Relaxed structures from a DFT study of these cases:
- bis(cyclopentadienyl)cobalt adsorbed on a full inhibitor layer of aniline (bound by aniline → C6H6N* + ½ H2; 2.0 per nm²) on bare Co(0001)
- the reaction CoCp2 → C10H9Co* + H* (by C-H scission; CoCp2 = bis(cyclopentadienyl)cobalt) at a full inhibitor layer of aniline (bound by aniline → C6H6N* + ½ H2; 2.0 per nm²) on bare Co(0001)
- the reaction [C6H5N]H* + CoCp2 → [C6H5N]Co(C5H5)* + CpH (CoCp2 = bis(cyclopentadienyl)cobalt) at a full inhibitor layer of aniline (bound by aniline → C6H6N* + ½ H2; 2.0 per nm²) on bare Co(0001)
- the reaction CoCp2 → Co(C5H5)* + C5H5* (CoCp2 = bis(cyclopentadienyl)cobalt) at a full inhibitor layer of aniline (bound by aniline → C6H6N* + ½ H2; 2.0 per nm²) on bare Co(0001)
- bis(cyclopentadienyl)cobalt adsorbed on a full inhibitor layer of aniline (bound by aniline → C6H6N* + ½ H2; 2.0 per nm²), less one molecule per cell, on bare Co(0001)
- the reaction CoCp2 → Co(C5H5)* + C5H5* (CoCp2 = bis(cyclopentadienyl)cobalt) at a full inhibitor layer of aniline (bound by aniline → C6H6N* + ½ H2; 2.0 per nm²), less one molecule per cell, on bare Co(0001)
- the reaction CoCp2 → C10H9Co* + H* (by C-H scission; CoCp2 = bis(cyclopentadienyl)cobalt) at a full inhibitor layer of aniline (bound by aniline → C6H6N* + ½ H2; 2.0 per nm²), less one molecule per cell, on bare Co(0001)
- the reaction [C6H5N]H* + CoCp2 → [C6H5N]Co(C5H5)* + CpH (CoCp2 = bis(cyclopentadienyl)cobalt) at a full inhibitor layer of aniline (bound by aniline → C6H6N* + ½ H2; 2.0 per nm²), less one molecule per cell, on bare Co(0001)

They can include metastable forms and reference structures, such as a clean host or a free molecule. Learned potentials proposed many of the starting structures, and made any amorphous part.

A slab (C18Co112H18N3, net moment 200 μB), relaxed in r2SCAN+rVV10 with the first 56 atoms held:
151
Lattice="13.0347 0 0 -6.5174 11.2884 0 0 0 22.5" pbc="T T F"
Co 3.724 0.537 6
Co 10.242 0.537 6
Co -0.466 1.344 6
Co 6.052 1.344 6
Co 1.862 2.15 6
Co 8.38 2.15 6
Co 4.19 2.957 6
Co 10.707 2.957 6
Co 0 3.763 6
Co 6.517 3.763 6
Co 2.328 4.569 6
Co 8.845 4.569 6
Co -1.862 5.375 6
Co 4.655 5.375 6
Co 0.465 6.182 6
Co 6.983 6.182 6
Co -3.724 6.988 6
Co 2.793 6.988 6
Co -1.397 7.794 6
Co 5.121 7.794 6
Co 0.931 8.601 6
Co 7.448 8.601 6
Co -3.259 9.407 6
Co 3.259 9.407 6
Co -0.931 10.213 6
Co 5.586 10.213 6
Co -5.121 11.02 6
Co 1.397 11.02 6
Co 5.121 0.269 8.001
Co 11.638 0.269 8.001
Co 0.931 1.075 8.001
Co 7.448 1.075 8.001
Co 3.259 1.881 8.001
Co 9.776 1.881 8.001
Co -0.931 2.688 8.001
Co 5.586 2.688 8.001
Co 1.397 3.494 8.001
Co 7.914 3.494 8.001
Co 3.724 4.3 8.001
Co 10.242 4.3 8.001
Co -0.465 5.107 8.001
Co 6.052 5.107 8.001
Co 1.862 5.913 8.001
Co 8.38 5.913 8.001
Co -2.328 6.719 8.001
Co 4.19 6.719 8.001
Co 0 7.526 8.001
Co 6.517 7.526 8.001
Co -4.19 8.332 8.001
Co 2.328 8.332 8.001
Co -1.862 9.138 8.001
Co 4.655 9.138 8.001
Co 0.466 9.945 8.001
Co 6.983 9.945 8.001
Co -3.724 10.751 8.001
Co 2.793 10.751 8.001
Co 10.241 0.542 10.034
Co -0.457 1.351 10.032
Co 6.065 1.356 10.026
Co 10.713 2.955 10.033
Co 2.804 6.992 10.023
Co 5.138 7.798 10.048
Co 3.262 9.411 10.045
Co -0.934 10.222 10.039
Co 1.408 11.029 10.035
Co 3.718 0.558 10.057
Co 1.864 2.161 10.086
Co 8.381 2.173 10.072
Co 4.18 2.971 10.073
Co 0.017 3.798 10.074
Co 6.547 3.786 10.079
Co 2.349 4.581 10.095
Co 8.84 4.568 10.053
Co -1.846 5.371 10.054
Co 4.675 5.357 10.084
Co 0.444 6.19 10.131
Co 6.981 6.19 10.07
Co -3.714 7.014 10.066
Co -1.366 7.803 10.067
Co 0.931 8.596 10.068
Co 7.471 8.621 10.108
Co -3.268 9.403 10.08
Co 5.615 10.212 10.062
Co -5.112 11.01 10.085
Co 11.58 0.277 11.936
Co -0.942 2.69 11.939
Co 5.595 2.675 11.915
Co 10.225 4.272 11.938
Co 8.416 5.914 11.939
Co -2.285 6.685 11.94
Co 4.213 6.711 11.939
Co 4.629 9.143 11.949
Co 0.473 9.986 11.946
Co 5.19 0.282 11.952
Co 0.858 1.092 11.979
Co 7.474 1.069 11.965
Co 9.766 1.89 11.97
Co 1.432 3.477 12.039
Co 1.9 5.985 11.965
Co 6.516 7.511 12.001
Co 2.321 8.349 11.971
Co -1.824 9.142 11.97
Co -3.69 10.757 12.014
Co 2.789 10.76 11.975
Co 3.265 1.871 12.05
Co 7.933 3.49 12.133
Co 3.744 4.266 12.132
Co 6.057 5.12 12.093
Co -4.158 8.294 12.138
Co 6.918 9.968 12.109
Co -0.51 5.069 12.159
Co 0.005 7.596 12.16
N 6.737 3.983 13.65
N 3.493 0.751 13.733
N 2.554 4.021 13.721
C 1.61 5.033 13.938
C -5.26 11.076 13.92
H 6.016 3.322 13.96
C 2.045 6.394 14.003
C -3.276 9.595 14.021
C -3.823 10.928 13.977
H 4.443 0.591 14.082
H 0.861 0.788 14.139
C 0.207 4.719 14.143
C 1.065 7.451 14.121
C 7.492 8.631 14.101
C 6.92 9.946 14.138
C -0.742 5.763 14.228
C -0.316 7.144 14.21
C -4.125 8.456 14.185
H 2.471 3.207 14.326
H 3.072 6.584 14.303
H -2.214 9.507 14.254
H 6.861 7.789 14.384
H -0.051 3.721 14.482
H 9.174 4.556 14.54
H 1.408 8.427 14.452
H 5.917 10.088 14.522
H -1.735 5.541 14.602
H -3.731 7.533 14.589
H -0.989 7.883 14.624
C 7.062 4.753 14.795
C 8.391 4.997 15.15
H 5.009 5.058 15.339
C 6.041 5.251 15.618
C 8.689 5.737 16.29
H -3.308 5.902 16.564
C 6.347 5.991 16.75
C 7.674 6.248 17.09
H 5.545 6.374 17.371
H 7.911 6.824 17.975

A slab (C18Co112H18N3, net moment 200.1 μB), relaxed in r2SCAN+rVV10 with the first 56 atoms held:
151
Lattice="13.0347 0 0 -6.5174 11.2884 0 0 0 22.5" pbc="T T F"
Co 3.724 0.537 6
Co 10.242 0.537 6
Co -0.466 1.344 6
Co 6.052 1.344 6
Co 1.862 2.15 6
Co 8.38 2.15 6
Co 4.19 2.957 6
Co 10.707 2.957 6
Co 0 3.763 6
Co 6.517 3.763 6
Co 2.328 4.569 6
Co 8.845 4.569 6
Co -1.862 5.375 6
Co 4.655 5.375 6
Co 0.465 6.182 6
Co 6.983 6.182 6
Co -3.724 6.988 6
Co 2.793 6.988 6
Co -1.397 7.794 6
Co 5.121 7.794 6
Co 0.931 8.601 6
Co 7.448 8.601 6
Co -3.259 9.407 6
Co 3.259 9.407 6
Co -0.931 10.213 6
Co 5.586 10.213 6
Co -5.121 11.02 6
Co 1.397 11.02 6
Co 5.121 0.269 8.001
Co 11.638 0.269 8.001
Co 0.931 1.075 8.001
Co 7.448 1.075 8.001
Co 3.259 1.881 8.001
Co 9.776 1.881 8.001
Co -0.931 2.688 8.001
Co 5.586 2.688 8.001
Co 1.397 3.494 8.001
Co 7.914 3.494 8.001
Co 3.724 4.3 8.001
Co 10.242 4.3 8.001
Co -0.465 5.107 8.001
Co 6.052 5.107 8.001
Co 1.862 5.913 8.001
Co 8.38 5.913 8.001
Co -2.328 6.719 8.001
Co 4.19 6.719 8.001
Co 0 7.526 8.001
Co 6.517 7.526 8.001
Co -4.19 8.332 8.001
Co 2.328 8.332 8.001
Co -1.862 9.138 8.001
Co 4.655 9.138 8.001
Co 0.466 9.945 8.001
Co 6.983 9.945 8.001
Co -3.724 10.751 8.001
Co 2.793 10.751 8.001
Co -0.46 1.334 10.05
Co 8.377 2.117 10.029
Co 10.703 2.984 10.05
Co 6.487 3.772 10.033
Co 2.328 4.576 10.044
Co 4.654 5.396 10.036
Co -3.736 6.994 10.049
Co 5.123 7.808 10.022
Co 7.439 8.644 10.041
Co -3.244 9.427 10.028
Co -0.906 10.201 10.037
Co 10.275 0.536 10.056
Co 3.724 0.554 10.066
Co 6.067 1.365 10.087
Co 1.883 2.16 10.096
Co 4.194 2.932 10.056
Co 0.034 3.77 10.055
Co 8.875 4.609 10.085
Co -1.856 5.361 10.063
Co 0.484 6.207 10.077
Co 7.016 6.185 10.052
Co 2.788 7.02 10.079
Co -1.374 7.772 10.058
Co 0.943 8.587 10.123
Co 3.241 9.404 10.067
Co 5.609 10.251 10.104
Co -5.121 11.011 10.093
Co 1.39 11.03 10.055
Co 7.911 3.491 11.847
Co 5.158 0.233 11.915
Co 9.796 1.91 11.929
Co -0.907 2.7 11.915
Co 3.795 4.258 11.936
Co -2.397 6.708 11.945
Co 6.512 7.553 11.906
Co -4.183 8.358 11.913
Co -1.876 9.123 11.925
Co 4.667 9.171 11.94
Co 0.916 1.124 11.976
Co -0.493 5.114 11.953
Co 6.044 5.163 11.955
Co 1.917 5.913 11.996
Co 4.238 6.745 11.973
Co 0.464 9.964 12.045
Co -3.692 10.77 12.028
Co 2.792 10.798 11.961
Co 11.605 0.301 12.129
Co 3.304 1.837 12.13
Co 5.585 2.702 12.112
Co 1.421 3.497 12.058
Co -0.065 7.529 12.124
Co 2.371 8.368 12.147
Co 6.994 9.885 12.147
Co 7.442 1.082 12.199
Co 10.27 4.269 12.169
Co 8.32 5.972 12.199
H 1.478 11.041 13.074
N 6.989 2.549 13.387
N 2.976 0.635 13.727
N 2.15 4.488 13.694
C 7.831 3.513 13.845
C 1.621 0.315 13.933
C 0.396 6.152 13.919
C 0.675 1.383 14.017
C 9.261 3.248 13.957
C 7.393 4.9 13.974
C 1.799 5.805 13.964
C 2.77 6.872 14.014
C 12.302 1.087 14.109
H 9.534 2.207 14.15
H 3.086 4.272 14.053
H -0.298 5.335 14.134
C -5.357 10.242 14.14
H 6.326 5.057 14.167
H 3.809 6.605 14.226
C -0.021 7.498 14.161
C 2.354 8.228 14.207
C 0.961 8.535 14.151
C 6.294 9.97 14.225
C 5.326 11.039 14.192
H 1.037 2.358 14.321
C 10.178 4.293 14.252
C 9.714 5.642 14.25
C 8.32 5.934 14.272
H 3.622 0.187 14.369
H 11.644 1.886 14.433
H -4.629 9.497 14.444
H 0.642 9.531 14.446
H -2.631 6.427 14.539
H -1.876 4.062 14.649
H 7.977 6.898 14.629
H -1.005 7.714 14.555
H 3.049 8.954 14.609
H 5.969 8.994 14.572
H 4.325 10.847 14.56

A slab (C28Co113H28N3, net moment 201.7 μB), relaxed in r2SCAN+rVV10 with the first 56 atoms held:
172
Lattice="13.0347 0 0 -6.5174 11.2884 0 0 0 27.5" pbc="T T F"
Co 3.724 0.537 6
Co 10.242 0.537 6
Co -0.466 1.344 6
Co 6.052 1.344 6
Co 1.862 2.15 6
Co 8.38 2.15 6
Co 4.19 2.957 6
Co 10.707 2.957 6
Co 0 3.763 6
Co 6.517 3.763 6
Co 2.328 4.569 6
Co 8.845 4.569 6
Co -1.862 5.375 6
Co 4.655 5.375 6
Co 0.465 6.182 6
Co 6.983 6.182 6
Co -3.724 6.988 6
Co 2.793 6.988 6
Co -1.397 7.794 6
Co 5.121 7.794 6
Co 0.931 8.601 6
Co 7.448 8.601 6
Co -3.259 9.407 6
Co 3.259 9.407 6
Co -0.931 10.213 6
Co 5.586 10.213 6
Co -5.121 11.02 6
Co 1.397 11.02 6
Co 5.121 0.269 8.001
Co 11.638 0.269 8.001
Co 0.931 1.075 8.001
Co 7.448 1.075 8.001
Co 3.259 1.881 8.001
Co 9.776 1.881 8.001
Co -0.931 2.688 8.001
Co 5.586 2.688 8.001
Co 1.397 3.494 8.001
Co 7.914 3.494 8.001
Co 3.724 4.3 8.001
Co 10.242 4.3 8.001
Co -0.465 5.107 8.001
Co 6.052 5.107 8.001
Co 1.862 5.913 8.001
Co 8.38 5.913 8.001
Co -2.328 6.719 8.001
Co 4.19 6.719 8.001
Co 0 7.526 8.001
Co 6.517 7.526 8.001
Co -4.19 8.332 8.001
Co 2.328 8.332 8.001
Co -1.862 9.138 8.001
Co 4.655 9.138 8.001
Co 0.466 9.945 8.001
Co 6.983 9.945 8.001
Co -3.724 10.751 8.001
Co 2.793 10.751 8.001
Co 10.259 0.547 10.035
Co -0.451 1.354 10.048
Co 4.196 2.937 10.045
Co 0.037 3.778 10.049
Co 6.507 3.76 10.041
Co 4.662 5.389 10.043
Co 7.014 6.184 10.041
Co -3.737 7 10.047
Co -1.374 7.783 10.048
Co 5.116 7.796 10.024
Co 7.434 8.638 10.043
Co -3.257 9.413 10.006
Co 3.734 0.528 10.084
Co 6.045 1.335 10.138
Co 1.865 2.149 10.105
Co 8.381 2.124 10.051
Co 10.701 2.977 10.057
Co 2.332 4.57 10.05
Co 8.874 4.599 10.09
Co -1.857 5.361 10.056
Co 0.488 6.209 10.071
Co 2.79 7.018 10.082
Co 0.936 8.59 10.102
Co 3.234 9.402 10.053
Co -0.926 10.23 10.065
Co 5.595 10.218 10.053
Co -5.147 11.037 10.117
Co 1.389 11.034 10.06
Co -0.884 2.715 11.907
Co 7.931 3.488 11.894
Co 3.787 4.283 11.936
Co -0.477 5.123 11.943
Co -2.389 6.706 11.932
Co 6.49 7.545 11.911
Co -4.216 8.349 11.92
Co -1.884 9.126 11.907
Co 4.648 9.163 11.927
Co 2.803 10.79 11.934
Co 11.666 0.273 11.955
Co 3.35 1.873 12.024
Co 9.831 1.882 11.977
Co 6.057 5.162 11.957
Co 1.917 5.922 11.998
Co 4.236 6.745 11.99
Co 0.463 9.966 11.993
Co -3.753 10.687 11.964
Co 0.904 1.123 12.115
Co 7.441 1.06 12.115
Co 5.628 2.735 12.06
Co 1.423 3.507 12.077
Co 8.342 5.954 12.117
Co -0.07 7.529 12.102
Co 2.363 8.388 12.146
Co 5.134 0.226 12.163
Co 10.306 4.271 12.151
Co 6.93 9.886 12.156
N 6.971 2.427 13.496
N 4.027 0.902 13.688
N 2.113 4.532 13.704
C 2.759 0.338 13.925
C 9.326 3.139 13.854
C 7.886 3.419 13.905
C 7.506 4.837 13.88
C 0.374 6.218 13.927
H 9.608 2.089 14.031
C 1.77 5.852 13.968
C 2.762 6.898 14.03
C -3.917 10.211 14.016
C 1.601 1.194 14.109
H 3.027 4.322 14.119
H 6.461 5.068 14.106
C -0.021 7.579 14.122
C 0.986 8.601 14.061
C -5.249 9.652 14.137
C 0.307 0.636 14.187
C 10.277 4.145 14.211
H -0.329 5.416 14.161
C 9.859 5.497 14.243
C 8.475 5.844 14.177
C 2.37 8.264 14.191
C 6.647 10.493 14.187
H 3.787 6.61 14.274
H -3.06 9.623 14.332
H 0.682 9.614 14.31
H 4.354 1.556 14.4
H 1.761 2.221 14.409
H -0.512 1.255 14.538
H -0.993 7.823 14.532
H 7.685 8.641 14.508
H 4.894 3.771 14.582
H -1.778 3.86 14.576
H -2.476 6.258 14.572
H 8.154 6.792 14.587
H 3.071 8.989 14.586
H 5.713 10.091 14.562
H 8.497 0.133 14.751
Co 6.713 2.309 15.426
H -0.532 10.838 15.603
C 4.921 3.597 15.655
C 8.196 0.165 15.807
C 6.7 0.247 16.019
H 2.992 2.519 16.041
H 6.65 4.884 16.328
H 2.099 10.546 16.28
C 3.838 3.073 16.422
C 8.656 1.393 16.545
H 9.668 1.771 16.531
C 5.812 4.248 16.578
C 6.429 1.125 17.065
C 7.653 1.852 17.359
H 5.486 1.277 17.569
C 4.072 3.367 17.766
C 5.277 4.087 17.866
H 7.728 2.65 18.081
H 3.444 3.069 18.595
H 5.72 4.457 18.781

A slab (C23Co113H22N3, net moment 201.7 μB), relaxed in r2SCAN+rVV10 with the first 56 atoms held:
161
Lattice="13.0347 0 0 -6.5174 11.2884 0 0 0 27.5" pbc="T T F"
Co 3.724 0.537 6
Co 10.242 0.537 6
Co -0.466 1.344 6
Co 6.052 1.344 6
Co 1.862 2.15 6
Co 8.38 2.15 6
Co 4.19 2.957 6
Co 10.707 2.957 6
Co 0 3.763 6
Co 6.517 3.763 6
Co 2.328 4.569 6
Co 8.845 4.569 6
Co -1.862 5.375 6
Co 4.655 5.375 6
Co 0.465 6.182 6
Co 6.983 6.182 6
Co -3.724 6.988 6
Co 2.793 6.988 6
Co -1.397 7.794 6
Co 5.121 7.794 6
Co 0.931 8.601 6
Co 7.448 8.601 6
Co -3.259 9.407 6
Co 3.259 9.407 6
Co -0.931 10.213 6
Co 5.586 10.213 6
Co -5.121 11.02 6
Co 1.397 11.02 6
Co 5.121 0.269 8.001
Co 11.638 0.269 8.001
Co 0.931 1.075 8.001
Co 7.448 1.075 8.001
Co 3.259 1.881 8.001
Co 9.776 1.881 8.001
Co -0.931 2.688 8.001
Co 5.586 2.688 8.001
Co 1.397 3.494 8.001
Co 7.914 3.494 8.001
Co 3.724 4.3 8.001
Co 10.242 4.3 8.001
Co -0.465 5.107 8.001
Co 6.052 5.107 8.001
Co 1.862 5.913 8.001
Co 8.38 5.913 8.001
Co -2.328 6.719 8.001
Co 4.19 6.719 8.001
Co 0 7.526 8.001
Co 6.517 7.526 8.001
Co -4.19 8.332 8.001
Co 2.328 8.332 8.001
Co -1.862 9.138 8.001
Co 4.655 9.138 8.001
Co 0.466 9.945 8.001
Co 6.983 9.945 8.001
Co -3.724 10.751 8.001
Co 2.793 10.751 8.001
Co 10.254 0.544 10.037
Co -0.457 1.357 10.048
Co 8.379 2.132 10.029
Co 4.198 2.946 10.031
Co 6.505 3.758 10.039
Co 2.329 4.571 10.043
Co 4.662 5.393 10.038
Co 7.015 6.182 10.043
Co 5.115 7.798 10.022
Co 7.436 8.639 10.042
Co -3.256 9.415 10.008
Co 3.744 0.512 10.084
Co 6.032 1.334 10.147
Co 1.864 2.142 10.085
Co 10.701 2.983 10.053
Co 0.037 3.783 10.051
Co 8.879 4.608 10.09
Co -1.852 5.366 10.063
Co 0.485 6.219 10.072
Co -3.736 7 10.052
Co 2.787 7.017 10.079
Co -1.377 7.791 10.053
Co 0.932 8.603 10.11
Co 3.234 9.406 10.054
Co -0.917 10.237 10.099
Co 5.593 10.221 10.054
Co -5.15 11.038 10.116
Co 1.386 11.032 10.067
Co -0.89 2.722 11.905
Co 7.945 3.493 11.875
Co 3.794 4.278 11.922
Co -2.383 6.712 11.938
Co 6.491 7.539 11.909
Co -4.214 8.348 11.924
Co -1.887 9.14 11.922
Co 4.648 9.162 11.926
Co 2.808 10.789 11.948
Co 11.664 0.277 11.958
Co 3.336 1.863 11.961
Co 9.827 1.885 11.958
Co -0.467 5.119 11.955
Co 6.057 5.155 11.956
Co 1.918 5.91 11.996
Co 4.237 6.741 11.985
Co -3.763 10.683 11.971
Co 0.895 1.123 12.119
Co 7.459 1.053 12.077
Co 5.616 2.727 12.081
Co 1.432 3.486 12.064
Co 8.338 5.958 12.138
Co -0.059 7.539 12.097
Co 2.363 8.383 12.117
Co 6.929 9.878 12.15
Co 0.453 9.99 12.065
Co 10.306 4.276 12.16
Co 5.113 0.244 12.296
N 6.958 2.463 13.487
N 3.874 1.042 13.698
N 2.191 4.468 13.689
C 2.636 0.421 13.931
C 9.285 3.129 13.92
C 7.871 3.432 13.853
C 7.471 4.822 13.931
C 0.439 6.132 13.919
H 3.144 4.276 14.024
C 1.839 5.787 13.965
C 2.817 6.847 13.994
C 1.018 8.52 14.027
C -3.953 10.286 14.026
C 1.444 1.214 14.139
H 9.551 2.074 14.081
H 6.415 5.018 14.148
H -0.257 5.32 14.145
C 0.025 7.488 14.111
C -5.253 9.657 14.131
C 0.182 0.586 14.187
C 10.242 4.14 14.231
C 9.824 5.495 14.23
C 8.436 5.835 14.204
H 3.854 6.579 14.214
C 2.409 8.21 14.15
C 6.598 10.435 14.177
H 0.707 9.53 14.275
Co 6.731 0.821 14.378
H 4.126 1.76 14.371
H 1.558 2.248 14.442
H -3.066 9.756 14.359
H 12.356 1.157 14.519
H -2.507 6.261 14.54
H -0.944 7.719 14.536
H 7.736 8.638 14.491
H 3.099 8.945 14.548
H 5.683 9.982 14.539
H -1.813 3.862 14.602
H 8.119 6.782 14.615
H -0.731 9.795 15.888
H 1.911 10.41 15.97
C -0.306 10.777 16.027
C 1.089 11.101 16.074
C 5.484 0.668 16.311
H 4.408 0.741 16.36
C 7.714 1.191 16.371
C 6.406 1.718 16.509
H 8.633 1.751 16.453
H 6.161 2.755 16.688

A slab (C22Co113H22N2, net moment 199.9 μB), relaxed in r2SCAN+rVV10 with the first 56 atoms held:
159
Lattice="13.0347 0 0 -6.5174 11.2884 0 0 0 25" pbc="T T F"
Co 3.724 0.537 6
Co 10.242 0.537 6
Co -0.466 1.344 6
Co 6.052 1.344 6
Co 1.862 2.15 6
Co 8.38 2.15 6
Co 4.19 2.957 6
Co 10.707 2.957 6
Co 0 3.763 6
Co 6.517 3.763 6
Co 2.328 4.569 6
Co 8.845 4.569 6
Co -1.862 5.375 6
Co 4.655 5.375 6
Co 0.465 6.182 6
Co 6.983 6.182 6
Co -3.724 6.988 6
Co 2.793 6.988 6
Co -1.397 7.794 6
Co 5.121 7.794 6
Co 0.931 8.601 6
Co 7.448 8.601 6
Co -3.259 9.407 6
Co 3.259 9.407 6
Co -0.931 10.213 6
Co 5.586 10.213 6
Co -5.121 11.02 6
Co 1.397 11.02 6
Co 5.121 0.269 8.001
Co 11.638 0.269 8.001
Co 0.931 1.075 8.001
Co 7.448 1.075 8.001
Co 3.259 1.881 8.001
Co 9.776 1.881 8.001
Co -0.931 2.688 8.001
Co 5.586 2.688 8.001
Co 1.397 3.494 8.001
Co 7.914 3.494 8.001
Co 3.724 4.3 8.001
Co 10.242 4.3 8.001
Co -0.465 5.107 8.001
Co 6.052 5.107 8.001
Co 1.862 5.913 8.001
Co 8.38 5.913 8.001
Co -2.328 6.719 8.001
Co 4.19 6.719 8.001
Co 0 7.526 8.001
Co 6.517 7.526 8.001
Co -4.19 8.332 8.001
Co 2.328 8.332 8.001
Co -1.862 9.138 8.001
Co 4.655 9.138 8.001
Co 0.466 9.945 8.001
Co 6.983 9.945 8.001
Co -3.724 10.751 8.001
Co 2.793 10.751 8.001
Co 0.018 3.783 10.035
Co 2.342 4.575 10.042
Co -1.384 7.798 10.044
Co 5.115 7.795 10.037
Co 0.936 8.612 10.048
Co -3.254 9.41 10.023
Co 3.255 9.423 10.038
Co 1.397 11.039 10.039
Co 3.731 0.527 10.101
Co 10.256 0.57 10.064
Co 6.043 1.34 10.117
Co -0.449 1.359 10.069
Co 1.862 2.127 10.086
Co 8.4 2.135 10.077
Co 4.188 2.941 10.068
Co 10.705 2.972 10.07
Co 6.503 3.75 10.05
Co 8.883 4.579 10.078
Co -1.851 5.378 10.062
Co 4.668 5.378 10.052
Co 0.484 6.202 10.053
Co 7.01 6.172 10.054
Co -3.728 6.991 10.067
Co 2.798 6.998 10.056
Co 7.439 8.622 10.061
Co -0.929 10.237 10.068
Co 5.596 10.212 10.067
Co -5.152 11.033 10.132
Co -0.902 2.728 11.942
Co 7.898 3.534 11.91
Co 6.485 7.502 11.934
Co -4.205 8.325 11.95
Co -1.843 9.123 11.946
Co 2.783 10.774 11.943
Co 11.635 0.276 11.958
Co 3.292 1.883 12.04
Co 1.427 3.513 11.957
Co 3.731 4.298 11.962
Co -0.406 5.135 11.959
Co 6.039 5.126 11.986
Co 1.886 5.928 11.982
Co -2.305 6.73 11.963
Co 4.186 6.724 11.975
Co 0.018 7.539 11.99
Co 2.321 8.339 11.976
Co 4.616 9.133 11.957
Co 0.47 9.949 11.96
Co -3.749 10.671 11.971
Co 7.43 1.071 12.064
Co 9.787 1.949 12.121
Co 5.602 2.695 12.072
Co 10.336 4.353 12.098
Co 8.392 5.922 12.085
Co 6.92 9.872 12.146
Co 5.116 0.232 12.167
Co 0.892 1.119 12.161
N 4.025 0.879 13.748
N 6.695 2.129 13.677
C 7.78 3.011 13.897
C 7.535 4.428 13.889
C 2.769 0.304 13.963
C -3.862 10.169 14.012
C 9.129 2.52 14.083
H 6.506 4.739 14.112
C 9.955 4.875 14.136
C 8.602 5.378 14.095
C -5.172 9.563 14.119
C 0.315 0.517 14.232
C 1.589 1.124 14.169
C 10.204 3.469 14.155
C 6.699 10.368 14.203
H 4.204 1.716 14.299
H -2.985 9.603 14.314
H 6.502 1.479 14.435
H 7.802 8.529 14.442
H 9.255 1.532 14.517
H 1.728 2.147 14.5
H 11.173 3.131 14.509
H -2.3 5.537 14.497
H 3.515 10.468 14.481
H -0.531 1.098 14.584
H 8.379 6.305 14.613
H 5.78 9.925 14.568
H 1.85 6.77 14.747
H 4.444 7.397 14.667
H 0.936 9.855 14.78
C 3 10.421 15.435
C 2.481 6.901 15.617
C 3.874 7.24 15.576
C 1.611 10.097 15.591
Co 2.807 8.71 16.542
C 3.557 10.64 16.721
C 4.343 7.358 16.907
H 4.588 10.873 16.94
C 2.09 6.811 16.974
C 1.316 10.094 16.975
H 5.34 7.636 17.212
H 1.096 6.604 17.338
H 0.367 9.848 17.424
C 2.53 10.379 17.678
C 3.226 7.148 17.775
H 2.643 10.412 18.751
H 3.243 7.211 18.852
